Relaxed structures: I4/mmm In(101) on P-3m1 Sb2Te(0001)

7 cells of In(101) on 4 of Sb2Te(0001), with [12-1] along [11-20]; the film is strained by −1.4% and −2.0% in the plane and +2.9% along its normal. The learned potential PET-MAD placed the film on the substrate, for up to three pairs of terminations. DFT then relaxed up to 6 Å on each side of the interface, with the rest of the substrate held and the rest of the film rigid, and the same atoms of each slab alone.

The interface (In35Sb24Te12), relaxed in r2SCAN+rVV10:
71
Lattice="8.6315 0 0 -4.3157 7.4751 0 0 0 43.2" pbc="T T F"
Te 0 2.493 7.185
Te 4.316 2.493 7.185
Te -2.158 6.23 7.185
Te 2.158 6.23 7.185
Sb 2.163 1.25 8.863
Sb 6.478 1.25 8.863
Sb 0.005 4.988 8.863
Sb 4.32 4.988 8.863
Te 0.001 0.002 10.826
Te 4.316 0.002 10.826
Te -2.157 3.739 10.826
Te 2.158 3.739 10.826
Sb 0 2.492 12.746
Sb 4.316 2.492 12.746
Sb -2.158 6.229 12.746
Sb 2.158 6.229 12.746
Te 2.158 1.246 14.436
Te 6.474 1.246 14.436
Te 0 4.983 14.436
Te 4.316 4.983 14.436
Sb 0 0 16.987
Sb 4.316 0 16.987
Sb -2.158 3.737 16.987
Sb 2.158 3.737 16.987
Sb 0.007 2.48 18.521
Sb 4.325 2.488 18.496
Sb -2.147 6.228 18.521
Sb 2.169 6.22 18.527
Sb 2.197 1.246 20.762
Sb 6.479 1.237 20.772
Sb 4.339 4.941 20.753
Sb 0.027 4.986 20.8
Sb -4.276 7.449 22.208
Sb -2.115 3.704 22.348
Sb 2.197 3.741 22.349
Sb 0.015 7.453 22.357
In -0.374 3.113 25.113
In 5.773 1.048 25.183
In 2.674 2.047 25.172
In 5.064 4.239 25.15
In 2.035 5.374 25.176
In -1.08 6.297 25.184
In -4.105 7.424 25.257
In 3.728 0.787 27.845
In 6.181 3.033 27.844
In 0.614 1.911 27.914
In 3.062 3.997 27.857
In 0.012 5.095 27.903
In 2.46 7.275 27.932
In -3.124 6.199 27.961
In 1.585 0.636 30.581
In 7.133 1.704 30.581
In 4.051 2.771 30.581
In 0.968 3.839 30.581
In -2.115 4.907 30.581
In 3.434 5.975 30.581
In 0.352 7.043 30.581
In 8.355 0.285 33.285
In 5.273 1.353 33.285
In 2.19 2.421 33.285
In -0.892 3.489 33.285
In 4.656 4.557 33.285
In 1.574 5.625 33.285
In -1.509 6.692 33.285
In 3.421 1.01 36.032
In 0.339 2.078 36.032
In 5.887 3.145 36.032
In 2.805 4.213 36.032
In -0.278 5.281 36.032
In -3.361 6.349 36.032
In 2.188 7.417 36.032

The strained slab of I4/mmm In(101) alone (In35), relaxed in r2SCAN+rVV10:
35
Lattice="8.6315 0 0 -4.3157 7.4751 0 0 0 24" pbc="T T F"
In 5.821 1.031 6.655
In 2.739 2.099 6.655
In -0.344 3.167 6.655
In 5.205 4.235 6.655
In 2.122 5.302 6.655
In -0.961 6.37 6.655
In -4.043 7.438 6.655
In 3.869 0.766 9.339
In 0.786 1.833 9.339
In 6.335 2.901 9.339
In 3.252 3.969 9.339
In 0.17 5.037 9.339
In -2.913 6.105 9.339
In 2.636 7.173 9.339
In 1.952 0.452 11.993
In 7.501 1.52 11.993
In 4.418 2.588 11.993
In 1.336 3.656 11.993
In -1.747 4.724 11.993
In 3.802 5.791 11.993
In 0.719 6.859 11.993
In 0.092 0.102 14.698
In 5.641 1.169 14.698
In 2.558 2.237 14.698
In -0.525 3.305 14.698
In 5.024 4.373 14.698
In 1.941 5.441 14.698
In -1.141 6.509 14.698
In 3.789 0.826 17.445
In 0.706 1.894 17.445
In 6.255 2.962 17.445
In 3.173 4.03 17.445
In 0.09 5.098 17.445
In -2.993 6.165 17.445
In 2.556 7.233 17.445

The interface (In35Sb24Te12), relaxed in r2SCAN+rVV10:
71
Lattice="8.6315 0 0 -4.3157 7.4751 0 0 0 43.2" pbc="T T F"
Sb 0.004 0.003 7.063
Sb 4.32 0.003 7.063
Sb -2.154 3.74 7.063
Sb 2.162 3.74 7.063
Sb 0.005 2.499 8.579
Sb 4.321 2.499 8.579
Sb -2.152 6.237 8.579
Sb 2.163 6.237 8.579
Sb 2.154 1.243 10.881
Sb 6.47 1.243 10.881
Sb -0.004 4.981 10.881
Sb 4.312 4.981 10.881
Sb 0 0 12.394
Sb 4.316 0 12.394
Sb -2.158 3.737 12.394
Sb 2.158 3.737 12.394
Te 0 2.492 14.945
Te 4.316 2.492 14.945
Te -2.158 6.229 14.945
Te 2.158 6.229 14.945
Sb 2.158 1.246 16.636
Sb 6.474 1.246 16.636
Sb 0 4.983 16.636
Sb 4.316 4.983 16.636
Te 4.316 -0.001 18.602
Te -2.152 3.728 18.595
Te 2.164 3.735 18.597
Te -4.309 7.468 18.596
Sb 0.009 2.51 20.506
Sb -2.172 6.209 20.54
Sb 2.129 6.244 20.523
Sb 4.293 2.494 20.561
Te 6.488 1.238 22.224
Te 2.162 1.227 22.267
Te 0.011 4.976 22.278
Te 4.328 4.979 22.282
In 2.173 5.325 25.206
In -0.94 6.437 25.212
In -4.01 7.467 25.171
In 5.832 1.032 25.327
In 2.827 2.191 25.323
In -0.285 3.16 25.277
In 5.321 4.221 25.3
In 0.161 5.141 27.929
In 3.827 0.878 28.037
In 0.786 1.931 27.986
In 6.316 3.016 28.046
In 3.242 4.13 28.005
In -2.933 6.214 27.978
In 2.622 7.303 28.008
In 1.73 0.655 30.68
In 7.279 1.723 30.68
In 4.196 2.791 30.68
In 1.113 3.859 30.68
In -1.969 4.927 30.68
In 3.579 5.995 30.68
In 0.497 7.062 30.68
In -0.131 0.305 33.384
In 5.418 1.373 33.384
In 2.335 2.44 33.384
In -0.747 3.508 33.384
In 4.801 4.576 33.384
In 1.719 5.644 33.384
In -1.364 6.712 33.384
In 3.567 1.029 36.132
In 0.484 2.097 36.132
In 6.033 3.165 36.132
In 2.95 4.233 36.132
In -0.133 5.301 36.132
In -3.215 6.369 36.132
In 2.333 7.436 36.132
